Relaxed point defects in InAlSi2Se4S2 (P1)

Each is one defect in a periodic cell, named by the atoms that it adds and removes. Nearby atoms may have rearranged, and its site needn't be the most stable one. Unless it was free, the lattice is the bulk crystal's, which may come from another functional.

One interstitial H atom (Al5HIn5S10Se20Si10, charge +1), loosely relaxed in r2SCAN+rVV10:
51
Lattice="7.6063 -6.2948 0.1003 6.2936 7.4523 -6.0566 3.124 11.147 6.2026" pbc="T T T"
Al 7.66 6.003 -5.797
Si 12.166 1.1 -4.825
Se 10.044 0.813 -4.082
Se 8.916 7.048 -4.039
Se 6.695 2.537 -3.339
Se 12.026 8.707 -3.258
Se 13.112 2.471 -3.225
In 3.408 3.963 -3.068
In 10.086 4.204 -2.456
In 8.657 10.194 -2.067
S 7.735 -0.481 -1.666
S 6.568 5.711 -1.71
S 13.034 5.654 -1.585
S 11.912 11.997 -1.606
Si 6.739 1.354 -1.362
Si 5.56 7.535 -1.383
Si 12.06 7.509 -1.301
Si 10.858 13.803 -1.262
Se 10.978 0.856 -0.688
Se 4.55 1.067 -0.729
Se 9.872 7.196 -0.679
Se 8.676 13.433 -0.667
Se 1.49 2.776 -0.012
Se 7.928 2.667 0.051
Se 6.689 8.877 0.065
Se 13.216 8.899 0.071
Se 12.025 15.125 0.142
Al 7.825 -1.52 0.33
Al 6.805 4.734 0.269
Al 5.464 10.924 0.315
Al 11.931 10.891 0.365
S 5.702 -1.97 0.993
S 4.603 4.322 1.038
S 9.824 10.414 1.026
S 8.664 16.689 1.044
S 10.971 4.208 1.113
Si 4.728 -0.108 1.235
Si 10.043 6.088 1.331
Si 3.49 6.235 1.277
Si 8.871 12.281 1.309
Se 9.034 -0.463 2.13
Se 7.92 5.824 2.066
Se 6.752 11.966 2.057
H 4.932 4.223 2.386
Se 4.535 7.56 2.826
Se 10.994 7.476 2.909
In 9.182 3.014 3.765
In 7.936 9.174 3.959
S 4.441 10.741 4.467
Si 11.069 6.291 4.894
Se 8.861 5.97 5.463

One interstitial H atom (Al5HIn5S10Se20Si10, charge -1), loosely relaxed in r2SCAN+rVV10:
51
Lattice="7.6063 -6.2948 0.1003 6.2936 7.4523 -6.0566 3.124 11.147 6.2026" pbc="T T T"
Al 7.585 6.159 -5.85
Si 12.111 1.113 -4.788
Se 10.006 0.816 -3.988
Se 8.948 7.044 -4.033
Se 6.662 2.6 -3.317
Se 13.084 2.515 -3.218
Se 12 8.746 -3.235
In 3.424 4.262 -2.597
In 8.994 10.5 -2.48
In 10.082 4.284 -2.236
S 6.57 5.801 -1.664
S 7.74 -0.416 -1.642
S 13.017 5.735 -1.567
S 11.864 11.98 -1.541
Si 6.716 1.41 -1.354
Si 5.574 7.633 -1.353
Si 12.019 7.572 -1.254
Si 10.882 13.834 -1.231
Se 4.548 1.053 -0.717
Se 8.676 13.452 -0.678
Se 10.999 1.004 -0.611
Se 9.836 7.268 -0.622
Se 1.6 2.925 -0.105
Se 6.726 8.986 0.039
Se 7.876 2.75 0.05
Se 13.175 8.923 0.134
Se 11.948 15.185 0.199
Al 7.841 -1.472 0.348
Al 6.648 4.775 0.333
Al 5.47 10.991 0.335
H 0.54 0.508 0.396
Al 11.908 10.919 0.442
S 5.744 -1.957 1.016
S 4.553 4.323 1.048
S 10.948 4.263 1.048
S 9.796 10.479 1.12
S 8.622 16.705 1.067
Si 4.747 -0.109 1.251
Si 3.578 6.177 1.281
Si 8.823 12.345 1.328
Si 10.043 6.156 1.405
Se 9.058 -0.381 2.108
Se 7.896 5.827 2.085
Se 6.715 12.061 2.08
Se 4.561 7.561 2.837
Se 10.955 7.403 3.057
In 8.217 9.027 3.702
In 9.205 3.048 3.815
S 4.462 10.662 4.312
Si 11.104 6.042 5.301
Se 8.804 5.969 5.5

One interstitial H atom (Al5HIn5S10Se20Si10, charge -3), loosely relaxed in r2SCAN+rVV10:
51
Lattice="7.6063 -6.2948 0.1003 6.2936 7.4523 -6.0566 3.124 11.147 6.2026" pbc="T T T"
Al 7.718 6.054 -5.693
Si 12.274 1.209 -4.793
Se 10.14 0.734 -4.051
Se 8.947 7.22 -4.016
Se 13.275 2.54 -3.394
Se 6.706 2.544 -3.286
Se 12.083 8.693 -3.144
In 10.654 3.889 -2.815
In 3.683 4.328 -2.703
In 9.025 10.716 -2.539
S 7.822 -0.441 -1.668
S 13.04 5.615 -1.455
S 6.213 5.774 -1.499
S 11.864 12.033 -1.455
Si 6.778 1.342 -1.324
Si 12.008 7.456 -1.214
Si 10.897 13.898 -1.121
Se 10.76 1.836 -0.92
Se 4.598 1.035 -0.712
H 3.099 5.218 -0.632
Se 9.812 7.166 -0.622
Se 8.7 13.449 -0.56
Si 5.055 7.263 -0.415
Se 1.499 2.828 -0.117
Se 7.887 2.671 0.109
Se 13.124 8.839 0.184
Al 7.907 -1.433 0.332
Se 6.618 8.814 0.277
Al 6.562 4.583 0.38
Al 5.423 10.862 0.441
Se 12.028 15.128 0.408
Al 11.925 10.889 0.453
Si 3.649 5.76 0.673
S 5.815 -1.88 1.04
S 8.708 16.738 1.037
S 9.815 10.441 1.144
Si 4.777 -0.068 1.279
S 10.94 4.285 1.346
S 4.658 4.014 1.395
Si 9.952 6.13 1.413
Si 8.822 12.277 1.402
Se 9.289 -0.377 1.983
Se 7.823 5.767 2.085
Se 6.697 12.017 2.131
Se 10.927 7.549 2.927
Se 4.504 7.582 3.039
In 7.271 8.77 3.391
In 9.497 2.889 3.802
S 4.447 10.787 4.553
Si 11.002 6.332 4.882
Se 8.823 5.902 5.391

One interstitial H atom (Al5HIn5S10Se20Si10, charge -2, atomic moments summing to 0.5 μB), loosely relaxed in r2SCAN+rVV10:
51
Lattice="7.6063 -6.2948 0.1003 6.2936 7.4523 -6.0566 3.124 11.147 6.2026" pbc="T T T"
Al 7.574 6.113 -5.863
H 6.826 7.953 -5.592
Si 12.056 1.048 -4.775
Se 8.943 7.034 -4.07
Se 9.969 0.739 -3.949
Se 6.673 2.58 -3.309
Se 13.036 2.502 -3.229
In 8.924 10.361 -2.805
In 3.276 4.172 -2.457
In 10.116 4.365 -2.226
S 6.582 5.825 -1.672
S 7.756 -0.44 -1.584
S 13.025 5.764 -1.594
S 11.821 11.955 -1.545
Si 5.568 7.646 -1.356
Si 6.733 1.397 -1.349
Si 11.992 7.595 -1.326
Si 10.864 13.814 -1.218
Se 9.805 7.252 -0.797
Se 4.555 1.043 -0.744
Se 8.66 13.472 -0.652
Se 11.002 1.008 -0.598
Se 7.886 2.76 0.04
Se 6.725 9.001 0.029
Se 1.697 2.999 0.134
Se 13.13 8.907 0.113
Se 11.945 15.151 0.219
Al 6.681 4.806 0.321
Al 7.893 -1.438 0.441
Al 13.081 4.722 0.408
Al 11.876 10.902 0.44
S 5.759 -1.954 1.015
S 10.951 4.327 1.005
S 4.6 4.361 1.046
S 8.628 16.667 1.114
Si 4.746 -0.115 1.223
S 9.778 10.47 1.151
Si 3.595 6.203 1.306
Si 10.067 6.253 1.349
Si 8.812 12.34 1.331
Se 7.92 5.873 2.045
Se 6.695 12.076 2.07
Se 9.076 -0.255 2.161
Se 5.738 1.313 2.743
Se 4.607 7.556 2.858
Se 10.941 7.392 3.068
In 8.316 8.887 3.682
In 9.301 3.227 3.822
S 4.446 10.639 4.326
Si 11.13 6.063 5.393
Se 8.729 5.833 5.512

One interstitial H atom (Al5HIn5S10Se20Si10, atomic moments summing to 0.5 μB), loosely relaxed in r2SCAN+rVV10:
51
Lattice="7.6063 -6.2948 0.1003 6.2936 7.4523 -6.0566 3.124 11.147 6.2026" pbc="T T T"
Al 7.677 6.036 -5.746
Si 12.162 1.118 -4.879
Se 10.044 0.777 -4.137
Se 8.917 7.131 -4.02
Se 6.663 2.506 -3.354
Se 13.153 2.48 -3.306
Se 12.033 8.729 -3.219
In 3.564 4.192 -2.944
In 10.072 3.875 -2.468
In 8.665 10.201 -2.058
S 7.701 -0.499 -1.696
S 6.46 5.682 -1.72
S 13.067 5.64 -1.57
S 11.927 12.063 -1.567
Si 5.469 7.541 -1.453
Si 6.727 1.34 -1.375
Si 12.058 7.477 -1.291
Si 10.873 13.865 -1.158
Se 10.866 0.95 -0.913
Se 4.546 1.073 -0.719
Se 9.867 7.146 -0.688
Se 8.673 13.424 -0.647
Se 7.94 2.683 -0.016
Se 1.489 2.825 -0.036
Se 6.626 8.819 0.036
Se 13.193 8.865 0.1
Al 7.858 -1.45 0.345
Al 6.726 4.7 0.273
Al 5.455 10.891 0.319
Al 11.909 10.854 0.322
Se 12.022 15.138 0.34
S 5.736 -1.921 1.026
S 9.808 10.381 1.016
S 8.654 16.698 1.009
S 4.624 4.172 1.105
S 10.957 4.177 1.12
Si 3.663 6.332 1.148
Si 4.736 -0.076 1.266
Si 10.017 6.058 1.328
Si 8.834 12.241 1.301
Se 9.162 -0.378 2.049
Se 7.89 5.802 2.04
Se 6.735 11.913 2.074
H 4.986 4.332 2.438
Se 10.995 7.46 2.875
Se 4.538 7.639 3.007
In 9.297 2.865 3.705
In 7.824 9.144 4.022
S 4.444 10.759 4.506
Si 11.072 6.324 4.879
Se 8.863 5.991 5.423
